Relaxed structures from a DFT study of the Σ75 (7-51)[11-2] symmetric tilt grain boundary in rock-salt HfN

They can include metastable forms and reference structures, such as a clean host or a free molecule. Learned potentials proposed many of the starting structures, and made any amorphous part.

One form of the boundary (44 Hf and 44 N atoms), relaxed in r2SCAN:
88
Lattice="5.5424 0 0 -2.7712 7.9997 0 0 0 24.2697" pbc="T T T"
Hf -1.838 5.746 0.012
N 1.831 6.986 0.345
Hf 2.791 0.332 0.71
N 0.954 1.649 0.923
Hf -0.933 2.898 1.14
N 2.762 4.159 1.391
Hf 0.927 5.432 1.655
N -0.958 6.661 1.877
Hf 0 0 2.2
N 3.73 1.339 2.524
Hf 1.844 2.568 2.746
N 0.01 3.84 3.01
Hf 3.705 5.101 3.261
N 1.817 6.35 3.477
Hf -0.02 7.668 3.691
N 0.94 1.014 4.056
Hf 4.609 2.254 4.388
N 2.805 3.542 4.596
Hf 0.959 4.77 4.892
N -0.914 6.058 5.058
Hf 2.766 7.378 5.234
N 3.667 0.628 5.443
Hf 1.847 1.946 5.898
N 0.046 3.168 6.358
Hf 3.81 4.484 6.517
N 1.892 5.791 6.601
Hf 0.062 7.13 6.766
N 0.951 0.345 6.942
N 3.878 0.19 8.268
Hf -0.319 1.732 8.268
Hf 1.03 4.417 8.268
N -0.799 5.687 8.268
Hf 2.856 6.852 8.268
N 0.951 0.345 9.594
Hf 0.062 7.13 9.769
N 1.892 5.791 9.935
Hf 3.81 4.484 10.019
N 0.046 3.168 10.178
Hf 1.847 1.946 10.638
N 3.667 0.628 11.093
Hf 2.766 7.378 11.301
N -0.914 6.058 11.477
Hf 0.959 4.77 11.643
N 2.805 3.542 11.939
Hf 4.609 2.254 12.147
N 0.94 1.014 12.479
Hf -0.02 7.668 12.845
N 1.817 6.35 13.058
Hf 3.705 5.101 13.275
N 0.01 3.84 13.525
Hf 1.844 2.568 13.79
N 3.73 1.339 14.012
Hf 0 0 14.335
N -0.958 6.661 14.659
Hf 0.927 5.432 14.88
N 2.762 4.159 15.145
Hf -0.933 2.898 15.396
N 0.954 1.649 15.612
Hf 2.791 0.332 15.825
N 1.831 6.986 16.191
Hf -1.838 5.746 16.523
N -0.034 4.458 16.731
Hf 1.812 3.23 17.027
N 3.686 1.942 17.193
Hf 0.005 0.621 17.369
N -0.895 7.372 17.578
Hf 0.924 6.053 18.033
N 2.726 4.832 18.493
N 0.879 2.208 18.735
Hf -1.038 3.516 18.652
Hf 2.709 0.87 18.901
N 1.82 7.655 19.077
Hf -0.085 1.148 20.403
N 3.57 2.313 20.403
Hf 1.741 3.583 20.403
Hf 3.09 6.268 20.403
N -1.107 7.81 20.403
N 1.82 7.655 21.729
Hf 2.709 0.87 21.904
N 0.879 2.208 22.07
Hf -1.038 3.516 22.154
N 2.726 4.832 22.313
Hf 0.924 6.053 22.773
N -0.895 7.372 23.228
Hf 0.005 0.621 23.436
N 3.686 1.942 23.612
Hf 1.812 3.23 23.778
N -0.034 4.458 24.074

One form of the boundary (44 Hf and 44 N atoms), relaxed in r2SCAN:
88
Lattice="5.5424 0 0 -2.7712 7.9997 0 0 0 24.473" pbc="T T T"
Hf -1.859 5.65 0.068
N 1.813 6.935 0.354
Hf 2.728 0.223 0.645
N 0.933 1.576 0.931
Hf -0.949 2.796 1.156
N 2.748 4.07 1.406
Hf 0.917 5.362 1.678
N -0.971 6.592 1.89
Hf 2.745 7.921 2.211
N 3.694 1.233 2.493
Hf 1.825 2.48 2.749
N -0.008 3.755 3.032
Hf 3.7 5.021 3.257
N 1.812 6.281 3.481
Hf -0.033 7.598 3.685
N 0.918 0.946 4.074
Hf 4.592 2.183 4.442
N 2.779 3.456 4.624
Hf 0.971 4.722 4.879
N -0.924 5.951 5.057
Hf 2.759 7.305 5.234
N 3.64 0.538 5.434
Hf 1.786 1.836 5.956
N 0.056 3.188 6.177
Hf 3.782 4.388 6.575
N 1.897 5.698 6.654
Hf 0.063 7.009 6.787
N 1.018 0.16 6.879
N 3.817 0.101 8.241
Hf 0.929 4.293 8.348
N -0.845 5.65 8.335
Hf 2.848 6.891 8.274
Hf 4.702 1.655 9.213
N 0.912 0.382 9.68
Hf 0.007 7.148 9.819
N 1.859 5.833 10
Hf 3.761 4.529 10.119
N 0.07 3.321 10.447
Hf 1.846 2.032 10.735
N 3.746 0.754 11.034
Hf 2.776 7.421 11.4
N -0.914 6.114 11.582
Hf 0.954 4.837 11.765
N 2.799 3.623 12.078
Hf 4.63 2.35 12.304
N 0.958 1.065 12.59
Hf 0.043 7.777 12.882
N 1.838 6.424 13.168
Hf 3.72 5.204 13.393
N 0.023 3.93 13.643
Hf 1.854 2.638 13.915
N 3.742 1.408 14.126
Hf 0.026 0.079 14.447
N -0.923 6.767 14.729
Hf 0.946 5.52 14.985
N 2.779 4.244 15.268
Hf -0.929 2.978 15.494
N 0.959 1.719 15.718
Hf 2.805 0.402 15.921
N 1.853 7.054 16.31
Hf -1.821 5.817 16.679
N -0.008 4.544 16.86
Hf 1.801 3.278 17.115
N 3.695 2.049 17.294
Hf 0.012 0.695 17.471
N -0.869 7.462 17.67
Hf 0.985 6.164 18.193
N 2.715 4.812 18.413
Hf -1.011 3.611 18.811
N 0.874 2.301 18.89
Hf 2.709 0.991 19.024
N 1.753 7.839 19.115
Hf -0.077 1.109 20.51
N -1.046 7.899 20.478
N 3.616 2.35 20.572
Hf 1.842 3.707 20.585
Hf -1.931 6.345 21.449
N 1.859 7.618 21.917
Hf 2.764 0.851 22.056
N 0.912 2.167 22.236
Hf -0.989 3.471 22.356
N 2.701 4.679 22.683
Hf 0.925 5.968 22.971
N -0.974 7.245 23.271
Hf -0.005 0.579 23.636
N 3.685 1.885 23.819
Hf 1.817 3.163 24.002
N -0.028 4.377 24.314

One form of the boundary (92 Hf and 92 N atoms), relaxed in r2SCAN:
184
Lattice="11.0847 0 0 2.7712 7.9997 0 0 0 25.5513" pbc="T T T"
Hf 4.164 0.151 0.143
Hf 9.697 0.162 0.153
N 2.3 1.42 0.401
N 7.838 1.417 0.394
Hf 6.017 2.726 0.684
Hf 11.549 2.71 0.692
N 4.157 4 0.938
N 9.699 4 0.938
Hf 2.297 5.274 1.191
Hf 7.849 5.29 1.183
N 6.013 6.58 1.474
N 11.56 6.582 1.481
Hf 4.15 7.849 1.732
Hf 9.701 7.837 1.722
N 5.093 1.125 1.993
N 10.612 1.09 2.018
Hf 3.252 2.392 2.235
Hf 8.792 2.37 2.284
N 6.911 3.635 2.482
N 1.381 3.663 2.49
Hf 10.597 4.951 2.688
Hf 5.095 4.985 2.759
N 3.246 6.275 3.056
N 8.797 6.292 3.058
Hf 6.922 7.549 3.308
Hf 12.469 7.532 3.432
N 2.316 0.814 3.586
N 7.881 0.81 3.591
Hf 11.582 2.088 3.833
Hf 6.036 2.028 3.878
N 4.166 3.315 4.049
N 9.689 3.311 4.066
Hf 7.86 4.626 4.235
Hf 2.294 4.661 4.263
N 11.504 5.887 4.452
N 6.04 5.968 4.592
Hf 9.727 7.202 4.906
Hf 4.058 7.207 4.959
N 5.145 0.517 5.16
N 10.693 0.551 5.195
Hf 3.283 1.75 5.514
Hf 8.868 1.711 5.569
N 1.395 3.029 5.641
N 6.97 3.032 5.655
Hf 5.123 4.327 5.819
Hf 10.649 4.352 5.797
N 3.327 5.498 5.908
N 8.761 5.598 5.949
Hf 7.005 6.885 6.391
Hf 5.998 1.553 7.308
Hf 11.54 1.553 7.343
N 4.232 2.91 7.308
N 9.775 2.91 7.342
Hf 2.388 4.155 7.286
N 11.664 5.357 7.271
Hf 7.931 4.155 7.365
N 6.122 5.357 7.38
Hf 12.547 6.885 8.26
N 8.869 5.498 8.743
N 3.219 5.598 8.702
Hf 10.665 4.327 8.831
Hf 5.107 4.352 8.854
N 1.428 3.032 8.996
N 6.937 3.029 9.009
Hf 3.326 1.711 9.081
Hf 8.825 1.75 9.137
N 10.687 0.517 9.491
N 5.151 0.551 9.456
Hf 4.184 7.202 9.744
Hf 9.601 7.207 9.692
N 11.582 5.968 10.059
N 5.961 5.887 10.199
Hf 2.318 4.626 10.415
Hf 7.836 4.661 10.387
N 4.147 3.311 10.585
N 9.708 3.315 10.601
Hf 11.578 2.028 10.773
Hf 6.039 2.088 10.818
N 2.339 0.81 11.059
N 7.859 0.814 11.065
Hf 6.926 7.532 11.218
Hf 12.465 7.549 11.342
N 3.255 6.292 11.593
N 8.789 6.275 11.595
Hf 10.638 4.985 11.892
Hf 5.055 4.951 11.963
N 1.368 3.635 12.169
N 6.924 3.663 12.16
Hf 3.25 2.37 12.366
Hf 8.794 2.392 12.416
N 5.07 1.09 12.632
N 10.635 1.125 12.657
Hf 4.159 7.837 12.928
Hf 9.692 7.849 12.918
N 6.018 6.582 13.17
N 11.556 6.58 13.177
Hf 2.307 5.29 13.468
Hf 7.839 5.274 13.46
N 4.157 4 13.713
N 9.699 4 13.713
Hf 6.007 2.71 13.959
Hf 11.559 2.726 13.967
N 7.843 1.42 14.249
N 2.295 1.417 14.257
Hf 4.155 0.162 14.498
Hf 9.706 0.151 14.508
N 3.244 6.909 14.794
N 8.763 6.875 14.769
Hf 10.604 5.607 15.01
Hf 5.064 5.629 15.06
N 12.475 4.336 15.266
N 6.945 4.365 15.258
Hf 3.258 3.049 15.463
Hf 8.761 3.014 15.535
N 5.059 1.708 15.834
N 10.61 1.724 15.831
Hf 6.934 0.451 16.084
Hf 1.387 0.468 16.208
N 5.975 7.19 16.367
N 11.54 7.186 16.361
Hf 2.274 5.912 16.609
Hf 7.82 5.971 16.653
N 4.167 4.689 16.842
N 9.69 4.684 16.825
Hf 11.562 3.339 17.039
Hf 5.996 3.374 17.011
N 2.352 2.113 17.227
N 7.816 2.031 17.368
Hf 4.129 0.798 17.682
Hf 9.798 0.793 17.734
N 8.711 7.483 17.935
N 3.163 7.448 17.971
Hf 4.988 6.289 18.345
Hf 10.573 6.25 18.29
N 6.886 4.968 18.43
N 12.461 4.971 18.417
Hf 3.206 3.648 18.572
Hf 8.733 3.672 18.595
N 5.095 2.401 18.725
N 10.529 2.502 18.684
Hf 6.851 1.115 19.166
N 2.192 2.643 20.046
Hf 5.925 3.845 20.141
Hf 11.468 3.845 20.061
N 4.081 5.09 20.118
N 9.624 5.09 20.084
Hf 2.316 6.447 20.119
Hf 7.858 6.447 20.083
N 7.734 2.643 20.156
Hf 1.309 1.115 21.036
N 10.637 2.401 21.477
N 4.987 2.502 21.518
Hf 8.749 3.648 21.63
Hf 3.191 3.672 21.607
N 6.919 4.971 21.785
N 12.428 4.968 21.772
Hf 5.031 6.25 21.912
Hf 10.53 6.289 21.857
N 8.705 7.448 22.231
N 3.169 7.483 22.267
Hf 4.255 0.793 22.468
Hf 9.672 0.798 22.52
N 2.274 2.031 22.834
N 7.895 2.113 22.975
Hf 6.02 3.339 23.163
Hf 11.538 3.374 23.191
N 4.148 4.684 23.377
N 9.709 4.689 23.36
Hf 2.278 5.971 23.549
Hf 7.817 5.912 23.593
N 5.997 7.186 23.841
N 11.517 7.19 23.835
Hf 6.93 0.468 23.994
Hf 1.391 0.451 24.118
N 5.067 1.724 24.371
N 10.601 1.708 24.368
Hf 3.218 3.014 24.667
Hf 8.801 3.049 24.739
N 6.932 4.336 24.936
N 12.488 4.365 24.944
Hf 10.606 5.629 25.142
Hf 5.062 5.607 25.192
N 3.22 6.875 25.433
N 8.786 6.909 25.408

One form of the boundary (52 Hf and 52 N atoms), relaxed in r2SCAN:
104
Lattice="5.5424 0 0 -2.7712 7.9997 0 0 0 28.1903" pbc="T T T"
N -0.469 4.713 0.003
Hf 3.224 5.952 0.268
N 1.345 7.231 0.45
Hf 2.28 0.537 0.665
N 0.473 1.889 1.042
Hf 4.147 3.146 1.449
N 2.339 4.409 1.688
Hf 0.486 5.653 1.888
N -1.39 6.916 2.015
Hf 5.068 0.251 2.167
N 3.19 1.517 2.342
Hf 1.302 2.816 2.861
N -0.423 4.127 3.482
Hf 3.306 5.433 3.604
N 1.428 6.735 3.62
Hf 2.382 0.019 3.654
N 3.34 1.315 4.998
Hf 5.149 0.161 5.133
N -1.335 6.808 5.228
Hf 0.53 5.515 5.271
N 2.384 4.309 5.564
Hf 4.121 2.97 5.89
N 0.448 1.71 6.335
Hf 2.297 0.44 6.61
N 1.393 7.065 6.772
Hf 3.297 5.854 6.977
N -0.426 4.576 7.189
Hf 1.39 3.304 7.438
N 3.272 2.077 7.767
Hf 5.071 0.718 8.139
N -1.384 7.422 8.376
Hf 0.49 6.139 8.581
N 2.329 4.886 8.822
Hf 4.172 3.622 9.089
N 0.488 2.36 9.34
Hf 2.326 1.066 9.628
N 1.384 7.744 9.924
Hf 3.248 6.487 10.156
N -0.448 5.205 10.421
Hf 1.4 3.92 10.681
N 3.254 2.659 10.923
Hf -0.456 1.375 11.189
N 1.397 0.081 11.463
Hf 0.487 6.801 11.701
N 2.309 5.5 11.998
Hf -1.372 4.245 12.239
N 0.475 2.976 12.505
Hf 2.315 1.697 12.749
N 4.19 0.449 12.987
Hf -2.312 7.095 13.299
N -0.465 5.812 13.572
Hf 1.395 4.554 13.871
N 3.24 3.287 14.098
Hf -0.453 2.048 14.363
N 1.426 0.769 14.545
Hf 0.492 7.463 14.76
N 2.298 6.111 15.137
Hf -1.376 4.853 15.544
N 0.433 3.591 15.783
Hf 2.285 2.347 15.983
N 4.161 1.083 16.11
Hf -2.296 7.749 16.262
N -0.418 6.482 16.437
Hf 1.469 5.183 16.957
N 3.194 3.873 17.577
N 1.343 1.265 17.715
Hf -0.534 2.566 17.699
Hf 0.389 7.981 17.749
N -0.568 6.684 19.094
Hf -2.378 7.838 19.228
N 4.106 1.192 19.323
Hf 2.241 2.484 19.366
N 0.388 3.691 19.66
Hf -1.35 5.03 19.985
N 2.323 6.29 20.431
Hf 0.474 7.559 20.705
N 1.378 0.935 20.867
Hf -0.525 2.146 21.072
N 3.197 3.423 21.284
Hf 1.381 4.696 21.533
N -0.501 5.923 21.862
Hf -2.3 7.282 22.234
N 4.155 0.578 22.471
Hf 2.281 1.861 22.676
N 0.442 3.114 22.917
Hf -1.4 4.377 23.184
N 2.283 5.639 23.435
Hf 0.445 6.933 23.723
N 1.387 0.255 24.019
Hf -0.476 1.513 24.251
N 3.219 2.794 24.516
Hf 1.371 4.08 24.776
N -0.483 5.341 25.018
Hf 3.227 6.624 25.284
N 1.375 7.918 25.558
Hf 2.284 1.199 25.796
N 0.462 2.5 26.093
Hf 4.144 3.754 26.334
N 2.296 5.024 26.6
Hf 0.456 6.303 26.845
N -1.419 7.551 27.082
Hf 5.084 0.905 27.394
N 3.236 2.188 27.667
Hf 1.376 3.446 27.966

The cleaved cell (44 Hf and 44 N atoms), relaxed in r2SCAN:
88
Lattice="5.5424 0 0 -2.7712 7.9997 0 0 0 37.473" pbc="T T F"
N 3.951 0.041 6.584
Hf 2.792 6.866 6.835
Hf 4.607 1.643 7.742
N 0.9 0.416 7.946
Hf 0.07 7.184 8.146
N 1.906 5.912 8.418
Hf 3.756 4.563 8.746
N 0.014 3.291 8.948
Hf 1.781 2.031 9.198
N 3.713 0.746 9.468
Hf 2.825 7.457 9.841
N -0.885 6.158 10.003
Hf 0.959 4.894 10.157
N 2.781 3.636 10.512
Hf 4.607 2.349 10.81
N 0.968 1.095 11.05
Hf 0.041 7.759 11.27
N 1.851 6.456 11.609
Hf 3.72 5.22 11.827
N 0.024 3.947 12.071
Hf 1.87 2.681 12.334
N 3.716 1.391 12.591
Hf 0.035 0.107 12.87
N -0.909 6.807 13.158
Hf 0.938 5.523 13.427
N 2.787 4.272 13.702
Hf -0.931 3.006 13.946
N 0.958 1.73 14.148
Hf 2.82 0.43 14.374
N 1.854 7.076 14.736
Hf -1.822 5.837 15.094
N -0.007 4.57 15.311
Hf 1.802 3.293 15.538
N 3.699 2.066 15.735
Hf 0.009 0.716 15.917
N -0.87 7.477 16.1
Hf 1.003 6.177 16.624
N 2.712 4.828 16.847
Hf -1.013 3.62 17.227
N 0.875 2.319 17.335
Hf 2.705 1.009 17.463
N 1.751 7.853 17.551
N -1.05 7.911 18.912
Hf -0.079 1.116 18.953
N 3.62 2.364 19.008
Hf 1.842 3.714 19.046
Hf -1.919 6.361 19.899
N 1.863 7.619 20.35
Hf 2.765 0.863 20.496
N 0.913 2.181 20.672
Hf -0.987 3.483 20.794
N 2.707 4.691 21.128
Hf 0.932 5.986 21.429
N -0.972 7.257 21.715
Hf -0.003 0.597 22.061
N 3.691 1.895 22.254
Hf 1.823 3.167 22.445
N -0.026 4.386 22.753
Hf -1.859 5.665 22.987
N 1.824 6.953 23.287
Hf 2.738 0.229 23.559
N 0.934 1.561 23.843
Hf -0.939 2.801 24.077
N 2.76 4.082 24.315
Hf 0.911 5.361 24.605
N -0.962 6.622 24.817
Hf 2.75 7.92 25.151
N 3.685 1.213 25.401
Hf 1.841 2.491 25.644
N -0.032 3.739 25.882
Hf 3.684 5.043 26.156
N 1.857 6.357 26.444
Hf -0.031 7.598 26.634
N 0.897 0.887 26.978
Hf 4.622 2.177 27.282
N 2.778 3.438 27.462
Hf 0.949 4.712 27.622
N -0.945 6.009 28.025
Hf 2.689 7.317 28.396
N 3.654 0.516 28.495
Hf 1.839 1.755 28.792
N 0.042 3.17 29.046
Hf 3.751 4.384 29.321
N 1.802 5.64 29.526
Hf -0.111 6.911 29.772
N 1.089 0.196 29.87
Hf 0.931 4.13 30.634
N -0.701 5.242 30.889

The cleaved cell (44 Hf and 44 N atoms, net moment 3.3 μB), relaxed in r2SCAN:
88
Lattice="5.5424 0 0 -2.7712 7.9997 0 0 0 37.473" pbc="T T F"
N 3.994 0.032 7.05
Hf 2.816 6.716 7.247
N -0.886 5.569 7.535
Hf 0.78 4.334 7.672
Hf 4.735 1.576 8.135
N 0.934 0.348 8.473
Hf 0.045 7.21 8.549
N 1.858 5.854 8.926
Hf 3.73 4.526 9.206
N 0.036 3.284 9.454
Hf 1.859 2.007 9.711
N 3.743 0.736 9.96
Hf 2.784 7.393 10.309
N -0.891 6.163 10.532
Hf 0.949 4.88 10.726
N 2.784 3.609 11.072
Hf 4.656 2.36 11.255
N 0.955 1.05 11.545
Hf 0.047 7.779 11.815
N 1.858 6.451 12.137
Hf 3.716 5.202 12.386
N 0.03 3.935 12.606
Hf 1.87 2.642 12.883
N 3.746 1.392 13.071
Hf 0.047 0.103 13.394
N -0.913 6.781 13.668
Hf 0.946 5.522 13.939
N 2.791 4.253 14.225
Hf -0.926 2.96 14.452
N 0.964 1.716 14.679
Hf 2.813 0.402 14.886
N 1.862 7.059 15.255
Hf -1.813 5.828 15.62
N -0.002 4.55 15.816
Hf 1.815 3.281 16.047
N 3.703 2.058 16.263
Hf 0.011 0.712 16.43
N -0.86 7.456 16.637
Hf 1.003 6.168 17.16
N 2.72 4.816 17.366
Hf -1.005 3.62 17.773
N 0.882 2.314 17.855
Hf 2.711 0.993 17.971
N 1.757 7.845 18.073
N -1.045 7.911 19.441
Hf -0.077 1.113 19.478
N 3.622 2.363 19.524
Hf 1.855 3.727 19.529
Hf -1.919 6.355 20.405
N 1.864 7.627 20.863
Hf 2.763 0.883 21.007
N 0.913 2.189 21.186
Hf -0.984 3.486 21.336
N 2.703 4.697 21.65
Hf 0.937 5.994 21.95
N -0.973 7.265 22.245
Hf -0.015 0.586 22.586
N 3.679 1.889 22.777
Hf 1.812 3.164 22.969
N -0.032 4.39 23.274
Hf -1.864 5.66 23.513
N 1.822 6.949 23.81
Hf 2.746 0.247 24.098
N 0.933 1.577 24.363
Hf -0.946 2.81 24.585
N 2.757 4.094 24.84
Hf 0.909 5.363 25.092
N -0.959 6.634 25.319
Hf 2.746 7.939 25.654
N 3.669 1.219 25.905
Hf 1.831 2.513 26.184
N -0.03 3.766 26.422
Hf 3.696 5.066 26.688
N 1.832 6.329 26.943
Hf -0.024 7.576 27.162
N 0.902 0.909 27.51
Hf 4.545 2.124 27.789
N 2.762 3.449 28.034
Hf 0.935 4.705 28.297
N -0.922 6.003 28.552
Hf 2.78 7.331 28.924
N 3.662 0.485 28.99
Hf 1.675 1.852 29.379
N -0.043 3.166 29.406
Hf 3.685 4.388 29.765
N 1.874 5.734 29.924
Hf 0.026 6.961 30.214
N 1.171 0.193 30.423
